Relaxed structures from a DFT study of (3-aminopropyl)triethoxysilane adsorbed on bare Mo(110)

They can include metastable forms and reference structures, such as a clean host or a free molecule. Learned potentials proposed many of the starting structures, and made any amorphous part.

A slab (C9H23Mo88NO3Si), relaxed in r2SCAN+rVV10 with the first 44 atoms held:
125
Lattice="12.9631 0 0 -6.1003 11.8623 0 0 0 31" pbc="T T F"
Mo 6.482 0 5
Mo 9.15 0.539 5
Mo 11.819 1.078 5
Mo 1.525 1.618 5
Mo 4.194 2.157 5
Mo 6.863 2.696 5
Mo 9.532 3.235 5
Mo -0.762 3.774 5
Mo 1.906 4.314 5
Mo 4.575 4.853 5
Mo 7.244 5.392 5
Mo -3.05 5.931 5
Mo -0.381 6.47 5
Mo 2.288 7.01 5
Mo 4.957 7.549 5
Mo 7.625 8.088 5
Mo -2.669 8.627 5
Mo 0 9.166 5
Mo 2.669 9.706 5
Mo 5.338 10.245 5
Mo -4.957 10.784 5
Mo -2.288 11.323 5
Mo 0 0 7.223
Mo 2.669 0.539 7.223
Mo 5.338 1.078 7.223
Mo 8.007 1.618 7.223
Mo 10.676 2.157 7.223
Mo 0.381 2.696 7.223
Mo 3.05 3.235 7.223
Mo 5.719 3.774 7.223
Mo 8.388 4.314 7.223
Mo -1.906 4.853 7.223
Mo 0.763 5.392 7.223
Mo 3.431 5.931 7.223
Mo 6.1 6.47 7.223
Mo 8.769 7.01 7.223
Mo -1.525 7.549 7.223
Mo 1.144 8.088 7.223
Mo 3.813 8.627 7.223
Mo 6.482 9.166 7.223
Mo -3.813 9.706 7.223
Mo -1.144 10.245 7.223
Mo 1.525 10.784 7.223
Mo 4.194 11.323 7.223
Mo 9.149 0.54 9.45
Mo 5.339 10.24 9.446
Mo 6.481 0.002 9.459
Mo 11.818 1.073 9.476
Mo 1.518 1.615 9.466
Mo 4.18 2.149 9.47
Mo 6.867 2.698 9.454
Mo 9.536 3.233 9.462
Mo -0.759 3.772 9.455
Mo 1.899 4.303 9.472
Mo 4.576 4.855 9.451
Mo 7.246 5.392 9.463
Mo -3.044 5.929 9.463
Mo -0.377 6.471 9.463
Mo 2.289 7.014 9.453
Mo 4.956 7.547 9.457
Mo 7.622 8.086 9.459
Mo -2.67 8.628 9.464
Mo -0.003 9.168 9.457
Mo 2.68 9.717 9.465
Mo -4.948 10.795 9.47
Mo -2.292 11.324 9.455
Mo 5.36 1.078 11.561
Mo 7.995 1.628 11.597
Mo 10.662 2.168 11.563
Mo 3.076 3.261 11.55
Mo 5.726 3.787 11.611
Mo 8.383 4.314 11.589
Mo -1.918 4.87 11.597
Mo 0.763 5.413 11.567
Mo 3.439 5.94 11.61
Mo 6.099 6.464 11.595
Mo 8.768 7.008 11.617
Mo -1.527 7.554 11.59
Mo 1.148 8.095 11.617
Mo 3.816 8.617 11.574
Mo 6.495 9.148 11.59
Mo -3.801 9.702 11.578
Mo -1.133 10.23 11.599
Mo 1.511 10.781 11.567
Mo -6.088 11.847 11.568
Mo 2.655 0.536 11.714
Mo 0.37 2.685 11.707
Mo 4.189 11.326 11.716
H 4.802 0.804 13.968
O 2.758 0.963 13.977
O 0.651 2.748 14.032
H 0.744 4.801 14.009
N 4.208 11.328 14.011
H 11.036 1.447 14.124
H 6.866 11.299 14.089
H 4.787 10.524 14.24
H 3.253 11.063 14.235
H -1.644 4.089 14.351
H -2.288 10.451 14.599
C 4.002 0.724 14.716
C 0.469 4.02 14.731
C 10.717 0.651 14.811
Si 1.356 1.419 14.753
C -5.896 11.849 15.024
C -0.951 4.185 15.194
H 9.847 1.025 15.355
H 4.126 1.531 15.435
C -2.099 11.224 15.351
H 1.192 4.07 15.547
H -1.081 5.18 15.624
H -5.29 11.143 15.606
C 11.853 0.31 15.76
H -1.119 11.031 15.794
H -1.226 3.442 15.947
H -2.853 11.15 16.138
O 1.938 1.921 16.193
H 5.449 11.316 16.375
H 11.98 1.144 16.456
H 0.345 2.565 17.361
C 1.372 2.196 17.465
H 1.96 3.007 17.902
H 0.81 0.165 17.956
C 1.416 0.977 18.362
H 2.442 0.622 18.465
H 1.034 1.226 19.354

A slab (C9H23Mo88NO3Si), relaxed in r2SCAN+rVV10 with the first 44 atoms held:
125
Lattice="12.9631 0 0 -6.1003 11.8623 0 0 0 31" pbc="T T F"
Mo 6.482 0 5
Mo 9.15 0.539 5
Mo 11.819 1.078 5
Mo 1.525 1.618 5
Mo 4.194 2.157 5
Mo 6.863 2.696 5
Mo 9.532 3.235 5
Mo -0.762 3.774 5
Mo 1.906 4.314 5
Mo 4.575 4.853 5
Mo 7.244 5.392 5
Mo -3.05 5.931 5
Mo -0.381 6.47 5
Mo 2.288 7.01 5
Mo 4.957 7.549 5
Mo 7.625 8.088 5
Mo -2.669 8.627 5
Mo 0 9.166 5
Mo 2.669 9.706 5
Mo 5.338 10.245 5
Mo -4.957 10.784 5
Mo -2.288 11.323 5
Mo 0 0 7.223
Mo 2.669 0.539 7.223
Mo 5.338 1.078 7.223
Mo 8.007 1.618 7.223
Mo 10.676 2.157 7.223
Mo 0.381 2.696 7.223
Mo 3.05 3.235 7.223
Mo 5.719 3.774 7.223
Mo 8.388 4.314 7.223
Mo -1.906 4.853 7.223
Mo 0.763 5.392 7.223
Mo 3.431 5.931 7.223
Mo 6.1 6.47 7.223
Mo 8.769 7.01 7.223
Mo -1.525 7.549 7.223
Mo 1.144 8.088 7.223
Mo 3.813 8.627 7.223
Mo 6.482 9.166 7.223
Mo -3.813 9.706 7.223
Mo -1.144 10.245 7.223
Mo 1.525 10.784 7.223
Mo 4.194 11.323 7.223
Mo 6.863 2.699 9.446
Mo 7.243 5.391 9.449
Mo 9.152 0.541 9.455
Mo 11.824 1.072 9.463
Mo 1.528 1.621 9.454
Mo 4.187 2.146 9.467
Mo 9.528 3.232 9.453
Mo -0.763 3.773 9.463
Mo 1.909 4.319 9.461
Mo 4.58 4.855 9.454
Mo -3.042 5.943 9.465
Mo -0.377 6.47 9.451
Mo 2.286 7.015 9.462
Mo 4.955 7.546 9.46
Mo 7.63 8.091 9.458
Mo -2.659 8.641 9.475
Mo -0.013 9.158 9.467
Mo 2.668 9.709 9.459
Mo 5.34 10.239 9.462
Mo -4.941 10.795 9.472
Mo -2.297 11.315 9.468
Mo 0.371 11.853 9.463
Mo 5.361 1.114 11.544
Mo 12.945 0.016 11.578
Mo 8.019 1.624 11.599
Mo 10.673 2.148 11.602
Mo 0.375 2.709 11.592
Mo 3.053 3.261 11.574
Mo 5.727 3.79 11.604
Mo 8.383 4.293 11.595
Mo -1.905 4.82 11.568
Mo 0.77 5.386 11.588
Mo 3.435 5.935 11.613
Mo 6.088 6.47 11.597
Mo 8.747 6.982 11.567
Mo 1.164 8.072 11.584
Mo 3.807 8.619 11.603
Mo 6.454 9.173 11.578
Mo -3.796 9.737 11.641
Mo 1.549 10.786 11.573
Mo 4.194 11.324 11.605
Mo 2.659 0.551 11.708
Mo -1.52 7.546 11.686
Mo -1.142 10.249 11.696
H -4.479 9.126 13.532
O 2.91 0.538 13.933
H 9.185 6.772 13.854
N -1.76 7.424 13.967
O -1.12 10.474 13.954
H 0.83 11.114 14.02
H 3.019 2.561 14.215
H -1.081 6.707 14.207
H -1.379 8.306 14.302
H 0.621 1.886 14.36
Si -2.684 10.88 14.409
C -3.994 9.546 14.461
C -3.063 7.141 14.615
H 0.801 8.726 14.742
C 0.086 10.754 14.742
C 2.713 1.689 14.807
H -4.845 10.093 14.892
C 1.274 1.794 15.234
H -2.948 6.304 15.309
C -3.665 8.325 15.346
H -0.14 11.568 15.43
C 0.56 9.52 15.457
H 3.401 1.59 15.648
H 0.955 0.917 15.803
H 8.372 7.966 15.804
H 1.138 2.682 15.855
H 1.478 9.752 16.001
O -2.355 11.094 16.023
H -3 8.615 16.166
H -0.185 9.169 16.175
H -4.126 10.591 16.986
C -3.199 11.153 17.158
H 2.615 0.332 17.346
H -2.203 9.549 18.205
C -2.464 10.598 18.358
H -1.543 11.157 18.529
H -3.085 10.67 19.253

A slab (C9H23Mo88NO3Si), relaxed in r2SCAN+rVV10 with the first 44 atoms held:
125
Lattice="12.9631 0 0 -6.1003 11.8623 0 0 0 31" pbc="T T F"
Mo 6.482 0 5
Mo 9.15 0.539 5
Mo 11.819 1.078 5
Mo 1.525 1.618 5
Mo 4.194 2.157 5
Mo 6.863 2.696 5
Mo 9.532 3.235 5
Mo -0.762 3.774 5
Mo 1.906 4.314 5
Mo 4.575 4.853 5
Mo 7.244 5.392 5
Mo -3.05 5.931 5
Mo -0.381 6.47 5
Mo 2.288 7.01 5
Mo 4.957 7.549 5
Mo 7.625 8.088 5
Mo -2.669 8.627 5
Mo 0 9.166 5
Mo 2.669 9.706 5
Mo 5.338 10.245 5
Mo -4.957 10.784 5
Mo -2.288 11.323 5
Mo 0 0 7.223
Mo 2.669 0.539 7.223
Mo 5.338 1.078 7.223
Mo 8.007 1.618 7.223
Mo 10.676 2.157 7.223
Mo 0.381 2.696 7.223
Mo 3.05 3.235 7.223
Mo 5.719 3.774 7.223
Mo 8.388 4.314 7.223
Mo -1.906 4.853 7.223
Mo 0.763 5.392 7.223
Mo 3.431 5.931 7.223
Mo 6.1 6.47 7.223
Mo 8.769 7.01 7.223
Mo -1.525 7.549 7.223
Mo 1.144 8.088 7.223
Mo 3.813 8.627 7.223
Mo 6.482 9.166 7.223
Mo -3.813 9.706 7.223
Mo -1.144 10.245 7.223
Mo 1.525 10.784 7.223
Mo 4.194 11.323 7.223
Mo 2.662 9.712 9.449
Mo 6.481 0.001 9.463
Mo 9.154 0.542 9.463
Mo 11.822 1.079 9.454
Mo 1.523 1.616 9.457
Mo 4.19 2.157 9.46
Mo 6.86 2.699 9.465
Mo 9.532 3.238 9.463
Mo -0.764 3.772 9.459
Mo 1.91 4.315 9.465
Mo 4.571 4.855 9.466
Mo 7.24 5.395 9.462
Mo -3.052 5.934 9.464
Mo -0.377 6.466 9.458
Mo 2.304 7.018 9.477
Mo 4.954 7.548 9.462
Mo 7.629 8.093 9.461
Mo -2.666 8.626 9.462
Mo 0.004 9.162 9.462
Mo 5.328 10.232 9.467
Mo -4.96 10.783 9.458
Mo -2.29 11.32 9.459
Mo 0.001 0.01 11.596
Mo 2.667 0.529 11.596
Mo 5.337 1.07 11.594
Mo 8.005 1.62 11.602
Mo 10.677 2.165 11.606
Mo 0.376 2.688 11.595
Mo 3.048 3.216 11.586
Mo 5.732 3.763 11.597
Mo 8.398 4.308 11.605
Mo -1.911 4.85 11.6
Mo 0.753 5.387 11.588
Mo 3.445 5.926 11.63
Mo 6.119 6.443 11.57
Mo 8.781 7.002 11.596
Mo -1.526 7.552 11.597
Mo 1.134 8.107 11.58
Mo 6.505 9.174 11.599
Mo -3.803 9.705 11.601
Mo -1.146 10.242 11.6
Mo 1.513 10.801 11.592
Mo 4.185 11.352 11.568
Mo 3.806 8.64 11.699
H 6.157 8.573 13.753
H 1.214 5.355 13.976
N 4.056 8.683 13.957
H 3.689 7.763 14.218
H 3.556 3.144 14.33
H 3.413 9.371 14.336
H 5.311 3.394 14.352
H 1.114 7.821 14.425
H 6.117 6.319 14.523
C 5.409 8.891 14.515
O 3.072 5.974 14.601
H 4.745 1.008 14.729
H 5.55 9.96 14.679
C 1.666 5.793 14.882
C 4.447 3.112 14.979
C 1.009 7.099 15.244
H -0.061 6.95 15.404
C 4.641 1.73 15.544
C 5.724 6.555 15.524
H 1.541 5.04 15.669
Si 4.136 5.66 15.845
C 5.73 8.08 15.76
O 4.293 4.052 16.042
H 1.453 7.524 16.147
H 6.729 8.39 16.08
H 3.781 1.44 16.15
H 5.541 1.689 16.16
H 6.432 6.085 16.217
H 5.044 8.351 16.57
O 3.55 6.24 17.247
H 2.754 4.493 18.027
H 1.685 5.908 18.046
C 2.718 5.573 18.198
C 3.183 5.912 19.595
H 4.203 5.561 19.753
H 3.159 6.99 19.755
H 2.535 5.437 20.334

A slab (Mo88), relaxed in r2SCAN+rVV10 with the first 44 atoms held:
88
Lattice="12.9631 0 0 -6.1003 11.8623 0 0 0 24" pbc="T T F"
Mo 6.482 0 5
Mo 9.15 0.539 5
Mo 11.819 1.078 5
Mo 1.525 1.618 5
Mo 4.194 2.157 5
Mo 6.863 2.696 5
Mo 9.532 3.235 5
Mo -0.762 3.774 5
Mo 1.906 4.314 5
Mo 4.575 4.853 5
Mo 7.244 5.392 5
Mo -3.05 5.931 5
Mo -0.381 6.47 5
Mo 2.288 7.01 5
Mo 4.957 7.549 5
Mo 7.625 8.088 5
Mo -2.669 8.627 5
Mo 0 9.166 5
Mo 2.669 9.706 5
Mo 5.338 10.245 5
Mo -4.957 10.784 5
Mo -2.288 11.323 5
Mo 0 0 7.223
Mo 2.669 0.539 7.223
Mo 5.338 1.078 7.223
Mo 8.007 1.618 7.223
Mo 10.676 2.157 7.223
Mo 0.381 2.696 7.223
Mo 3.05 3.235 7.223
Mo 5.719 3.774 7.223
Mo 8.388 4.314 7.223
Mo -1.906 4.853 7.223
Mo 0.763 5.392 7.223
Mo 3.431 5.931 7.223
Mo 6.1 6.47 7.223
Mo 8.769 7.01 7.223
Mo -1.525 7.549 7.223
Mo 1.144 8.088 7.223
Mo 3.813 8.627 7.223
Mo 6.482 9.166 7.223
Mo -3.813 9.706 7.223
Mo -1.144 10.245 7.223
Mo 1.525 10.784 7.223
Mo 4.194 11.323 7.223
Mo 6.482 0 9.463
Mo 9.15 0.539 9.463
Mo 11.819 1.079 9.463
Mo 1.525 1.617 9.463
Mo 4.194 2.156 9.463
Mo 6.863 2.696 9.463
Mo 9.532 3.235 9.463
Mo -0.762 3.775 9.463
Mo 1.906 4.313 9.463
Mo 4.575 4.853 9.463
Mo 7.244 5.392 9.463
Mo -3.05 5.931 9.462
Mo -0.381 6.47 9.463
Mo 2.287 7.009 9.463
Mo 4.957 7.549 9.463
Mo 7.625 8.088 9.463
Mo -2.669 8.627 9.463
Mo 0 9.166 9.463
Mo 2.669 9.705 9.463
Mo 5.338 10.245 9.463
Mo -4.957 10.784 9.463
Mo -2.288 11.323 9.463
Mo 0 0 11.595
Mo 2.669 0.539 11.596
Mo 5.338 1.078 11.595
Mo 8.007 1.617 11.596
Mo 10.675 2.157 11.595
Mo 0.381 2.696 11.596
Mo 3.05 3.235 11.595
Mo 5.719 3.774 11.596
Mo 8.388 4.314 11.595
Mo -1.907 4.853 11.596
Mo 0.763 5.392 11.595
Mo 3.432 5.931 11.597
Mo 6.1 6.471 11.595
Mo 8.769 7.01 11.597
Mo -1.525 7.549 11.595
Mo 1.144 8.088 11.597
Mo 3.812 8.627 11.595
Mo 6.482 9.166 11.597
Mo -3.813 9.706 11.595
Mo -1.143 10.245 11.596
Mo 1.525 10.784 11.595
Mo 4.194 11.323 11.596

The free adsorbate (C9H23NO3Si), relaxed in r2SCAN+rVV10:
37
C9H23NO3Si
N 1.003 -2.904 -0.644
C -0.347 -3.382 -0.913
C -1.495 -2.486 -0.447
C -1.547 -1.109 -1.126
Si -0.35 0.198 -0.579
O -1.155 1.612 -0.775
C -0.555 2.891 -0.599
C -1.633 3.949 -0.6
O 0.122 0.06 0.991
C -0.787 0.292 2.066
C -0.164 -0.2 3.351
O 1.03 0.151 -1.452
C 2.255 0.788 -1.076
C 3.233 -0.214 -0.505
H 1.192 -2.06 -1.173
H 1.093 -2.647 0.334
H -0.433 -3.542 -1.993
H -0.462 -4.366 -0.447
H -2.436 -3.014 -0.635
H -1.424 -2.366 0.642
H -2.535 -0.663 -0.966
H -1.459 -1.225 -2.213
H 0.004 2.917 0.346
H 0.16 3.072 -1.411
H -2.337 3.777 0.215
H -2.185 3.925 -1.54
H -1.196 4.941 -0.478
H -1.735 -0.228 1.878
H -1.013 1.363 2.13
H 0.778 0.317 3.538
H 0.038 -1.27 3.293
H -0.833 -0.019 4.194
H 2.659 1.254 -1.979
H 2.063 1.582 -0.347
H 2.839 -0.649 0.413
H 4.182 0.276 -0.277
H 3.425 -1.018 -1.218

A slab (C9H23Mo88NO3Si), relaxed in rev-vdW-DF2 with the first 44 atoms held:
125
Lattice="12.98 0 0 -6.1082 11.8777 0 0 0 31.0403" pbc="T T F"
Mo 6.49 0 5.006
Mo 9.162 0.54 5.006
Mo 11.834 1.079 5.006
Mo 1.527 1.62 5.006
Mo 4.199 2.16 5.006
Mo 6.872 2.7 5.006
Mo 9.544 3.239 5.006
Mo -0.763 3.779 5.006
Mo 1.909 4.32 5.006
Mo 4.581 4.859 5.006
Mo 7.253 5.399 5.006
Mo -3.054 5.939 5.006
Mo -0.382 6.478 5.006
Mo 2.291 7.019 5.006
Mo 4.963 7.559 5.006
Mo 7.635 8.098 5.006
Mo -2.673 8.638 5.006
Mo 0 9.178 5.006
Mo 2.673 9.719 5.006
Mo 5.345 10.258 5.006
Mo -4.963 10.798 5.006
Mo -2.291 11.338 5.006
Mo 0 0 7.232
Mo 2.672 0.54 7.232
Mo 5.345 1.079 7.232
Mo 8.017 1.62 7.232
Mo 10.69 2.16 7.232
Mo 0.381 2.7 7.232
Mo 3.054 3.239 7.232
Mo 5.726 3.779 7.232
Mo 8.399 4.32 7.232
Mo -1.909 4.859 7.232
Mo 0.764 5.399 7.232
Mo 3.435 5.939 7.232
Mo 6.108 6.478 7.232
Mo 8.78 7.019 7.232
Mo -1.527 7.559 7.232
Mo 1.145 8.098 7.232
Mo 3.818 8.638 7.232
Mo 6.49 9.178 7.232
Mo -3.818 9.719 7.232
Mo -1.146 10.258 7.232
Mo 1.527 10.798 7.232
Mo 4.199 11.338 7.232
Mo 9.164 0.542 9.465
Mo 11.839 1.073 9.473
Mo 1.533 1.621 9.466
Mo 4.19 2.148 9.477
Mo 6.872 2.702 9.458
Mo 9.54 3.237 9.464
Mo -0.762 3.777 9.472
Mo 1.909 4.325 9.47
Mo 4.586 4.86 9.465
Mo 7.252 5.396 9.461
Mo -3.044 5.951 9.474
Mo -0.38 6.48 9.463
Mo 2.289 7.023 9.472
Mo 4.962 7.555 9.47
Mo 7.637 8.101 9.466
Mo -2.663 8.652 9.486
Mo -0.015 9.171 9.48
Mo 2.674 9.72 9.468
Mo 5.346 10.254 9.471
Mo -4.947 10.808 9.484
Mo -2.299 11.33 9.482
Mo 0.372 11.866 9.473
Mo 12.964 0.014 11.592
Mo 5.366 1.113 11.556
Mo 8.028 1.626 11.612
Mo 10.688 2.151 11.613
Mo 0.376 2.712 11.604
Mo 3.054 3.265 11.584
Mo 5.734 3.794 11.617
Mo 8.393 4.3 11.607
Mo -1.906 4.826 11.58
Mo 0.769 5.394 11.603
Mo 3.438 5.944 11.624
Mo 6.096 6.477 11.609
Mo 8.758 6.994 11.574
Mo 1.164 8.084 11.597
Mo 3.811 8.631 11.614
Mo 6.464 9.184 11.59
Mo -3.802 9.745 11.645
Mo 1.551 10.8 11.582
Mo 4.2 11.337 11.617
Mo 2.664 0.549 11.724
Mo -1.522 7.557 11.699
Mo -1.146 10.264 11.713
H -4.457 9.132 13.581
H 9.232 6.759 13.886
O 2.893 0.531 13.966
N -1.73 7.435 13.985
O -1.121 10.478 13.998
H 0.823 11.175 14.034
H 3.024 2.568 14.216
H -1.031 6.721 14.216
H -1.354 8.332 14.312
H 0.605 1.909 14.369
C -3.991 9.537 14.532
Si -2.691 10.891 14.476
C -3.026 7.132 14.651
C 2.705 1.704 14.828
H 0.872 8.775 14.763
C 0.095 10.793 14.775
H -4.858 10.069 14.971
C 1.263 1.833 15.253
H -2.89 6.285 15.343
C -3.638 8.307 15.4
C 0.616 9.569 15.486
H -0.144 11.607 15.471
H 3.398 1.612 15.677
H 0.93 0.972 15.851
H 1.135 2.748 15.852
H 8.414 7.928 15.862
H 1.541 9.83 16.021
O -2.349 11.133 16.094
H -2.969 8.595 16.229
H -0.112 9.191 16.22
H -4.129 10.614 17.06
C -3.198 11.186 17.234
H 2.615 0.356 17.423
H -2.186 9.58 18.286
C -2.46 10.634 18.441
H -1.539 11.206 18.62
H -3.092 10.699 19.338

A slab (C9H23Mo88NO3Si), relaxed in vdW-DF2 with the first 44 atoms held:
125
Lattice="13.3105 0 0 -6.2638 12.1802 0 0 0 31.8308" pbc="T T F"
Mo 6.656 0 5.134
Mo 9.395 0.553 5.134
Mo 12.136 1.107 5.134
Mo 1.566 1.661 5.134
Mo 4.306 2.215 5.134
Mo 7.047 2.768 5.134
Mo 9.787 3.322 5.134
Mo -0.782 3.875 5.134
Mo 1.957 4.43 5.134
Mo 4.698 4.983 5.134
Mo 7.438 5.536 5.134
Mo -3.132 6.09 5.134
Mo -0.391 6.643 5.134
Mo 2.349 7.198 5.134
Mo 5.09 7.751 5.134
Mo 7.829 8.305 5.134
Mo -2.741 8.858 5.134
Mo 0 9.412 5.134
Mo 2.74 9.966 5.134
Mo 5.481 10.52 5.134
Mo -5.09 11.073 5.134
Mo -2.349 11.626 5.134
Mo 0 0 7.417
Mo 2.74 0.553 7.417
Mo 5.481 1.107 7.417
Mo 8.222 1.661 7.417
Mo 10.962 2.215 7.417
Mo 0.391 2.768 7.417
Mo 3.132 3.322 7.417
Mo 5.872 3.875 7.417
Mo 8.613 4.43 7.417
Mo -1.957 4.983 7.417
Mo 0.783 5.536 7.417
Mo 3.523 6.09 7.417
Mo 6.264 6.643 7.417
Mo 9.004 7.198 7.417
Mo -1.566 7.751 7.417
Mo 1.175 8.305 7.417
Mo 3.915 8.858 7.417
Mo 6.656 9.412 7.417
Mo -3.915 9.966 7.417
Mo -1.175 10.52 7.417
Mo 1.566 11.073 7.417
Mo 4.306 11.626 7.417
Mo 9.399 0.559 9.71
Mo 12.137 1.104 9.717
Mo 1.575 1.655 9.724
Mo 4.3 2.205 9.724
Mo 7.05 2.77 9.707
Mo 9.784 3.322 9.71
Mo -0.778 3.871 9.717
Mo 1.956 4.433 9.715
Mo 4.702 4.985 9.712
Mo 7.437 5.533 9.708
Mo -3.118 6.103 9.721
Mo -0.391 6.642 9.712
Mo 2.344 7.203 9.717
Mo 5.087 7.748 9.716
Mo 7.821 8.298 9.705
Mo -2.736 8.859 9.72
Mo -0.025 9.403 9.735
Mo 2.741 9.968 9.713
Mo 5.479 10.517 9.715
Mo -5.078 11.08 9.721
Mo -2.349 11.629 9.732
Mo 0.391 12.177 9.711
Mo 13.297 0.007 11.895
Mo 5.5 1.136 11.869
Mo 8.229 1.666 11.906
Mo 10.961 2.21 11.909
Mo 0.384 2.776 11.902
Mo 3.129 3.338 11.888
Mo 5.876 3.886 11.911
Mo 8.611 4.422 11.904
Mo -1.949 4.965 11.888
Mo 0.793 5.531 11.904
Mo 3.524 6.092 11.915
Mo 6.256 6.644 11.91
Mo 8.979 7.186 11.879
Mo 1.196 8.287 11.89
Mo 3.912 8.856 11.912
Mo 6.64 9.411 11.901
Mo -3.939 9.964 11.861
Mo -1.179 10.536 11.938
Mo 1.59 11.074 11.877
Mo 4.311 11.627 11.913
Mo 2.746 0.546 12.008
Mo -1.578 7.735 12.032
N -1.623 7.801 14.427
H -3.673 7.229 14.546
H -4.188 9.639 14.512
H 0.774 11.547 14.511
H -1.322 8.754 14.637
O 3.003 0.455 14.66
H 2.654 2.49 14.661
H -0.853 7.193 14.699
O -1.163 10.859 14.782
H 0.447 1.345 15.03
C -2.854 7.455 15.238
C 2.558 1.679 15.385
C 0.156 11.255 15.362
H 0.952 9.24 15.468
C -3.814 9.87 15.518
Si -2.615 11.315 15.48
H -2.647 6.534 15.787
C 1.118 1.547 15.868
H -4.703 10.242 16.044
H 0.012 12.127 15.999
C 0.779 10.095 16.128
H 3.254 1.862 16.205
C -3.311 8.558 16.211
H 0.805 2.485 16.335
H 1.749 10.407 16.524
H 1.007 0.745 16.604
H -4.135 8.132 16.792
H -2.508 8.769 16.928
H 0.147 9.787 16.965
O -2.22 11.768 17.026
H -3.927 11.153 18.085
C -3.015 11.738 18.242
H 2.953 0.584 18.477
H -1.908 10.109 19.151
C -2.183 11.141 19.376
H -1.269 11.719 19.522
H -2.756 11.152 20.307

A slab (Mo88), relaxed in rev-vdW-DF2 with the first 44 atoms held:
88
Lattice="12.98 0 0 -6.1082 11.8777 0 0 0 31.0403" pbc="T T F"
Mo 6.49 0 5.006
Mo 9.162 0.54 5.006
Mo 11.834 1.079 5.006
Mo 1.527 1.62 5.006
Mo 4.199 2.16 5.006
Mo 6.872 2.7 5.006
Mo 9.544 3.239 5.006
Mo -0.763 3.779 5.006
Mo 1.909 4.32 5.006
Mo 4.581 4.859 5.006
Mo 7.253 5.399 5.006
Mo -3.054 5.939 5.006
Mo -0.382 6.478 5.006
Mo 2.291 7.019 5.006
Mo 4.963 7.559 5.006
Mo 7.635 8.098 5.006
Mo -2.673 8.638 5.006
Mo 0 9.178 5.006
Mo 2.673 9.719 5.006
Mo 5.345 10.258 5.006
Mo -4.963 10.798 5.006
Mo -2.291 11.338 5.006
Mo 0 0 7.232
Mo 2.672 0.54 7.232
Mo 5.345 1.079 7.232
Mo 8.017 1.62 7.232
Mo 10.69 2.16 7.232
Mo 0.381 2.7 7.232
Mo 3.054 3.239 7.232
Mo 5.726 3.779 7.232
Mo 8.399 4.32 7.232
Mo -1.909 4.859 7.232
Mo 0.764 5.399 7.232
Mo 3.435 5.939 7.232
Mo 6.108 6.478 7.232
Mo 8.78 7.019 7.232
Mo -1.527 7.559 7.232
Mo 1.145 8.098 7.232
Mo 3.818 8.638 7.232
Mo 6.49 9.178 7.232
Mo -3.818 9.719 7.232
Mo -1.146 10.258 7.232
Mo 1.527 10.798 7.232
Mo 4.199 11.338 7.232
Mo 6.49 0 9.476
Mo 9.163 0.54 9.476
Mo 11.835 1.08 9.476
Mo 1.527 1.62 9.476
Mo 4.199 2.16 9.476
Mo 6.872 2.7 9.476
Mo 9.544 3.239 9.476
Mo -0.763 3.78 9.476
Mo 1.909 4.32 9.476
Mo 4.581 4.859 9.476
Mo 7.253 5.399 9.476
Mo -3.054 5.939 9.476
Mo -0.381 6.479 9.476
Mo 2.291 7.019 9.476
Mo 4.963 7.559 9.476
Mo 7.636 8.098 9.476
Mo -2.673 8.638 9.476
Mo 0 9.178 9.476
Mo 2.673 9.719 9.476
Mo 5.345 10.258 9.476
Mo -4.962 10.798 9.476
Mo -2.29 11.338 9.476
Mo 0 0 11.613
Mo 2.672 0.54 11.613
Mo 5.345 1.08 11.613
Mo 8.017 1.62 11.613
Mo 10.69 2.16 11.613
Mo 0.382 2.7 11.613
Mo 3.054 3.239 11.613
Mo 5.726 3.779 11.613
Mo 8.399 4.32 11.613
Mo -1.909 4.859 11.613
Mo 0.764 5.399 11.613
Mo 3.437 5.939 11.613
Mo 6.109 6.478 11.613
Mo 8.78 7.019 11.613
Mo -1.527 7.559 11.613
Mo 1.145 8.098 11.613
Mo 3.818 8.638 11.613
Mo 6.49 9.178 11.613
Mo -3.817 9.719 11.613
Mo -1.146 10.258 11.613
Mo 1.527 10.798 11.613
Mo 4.199 11.338 11.613
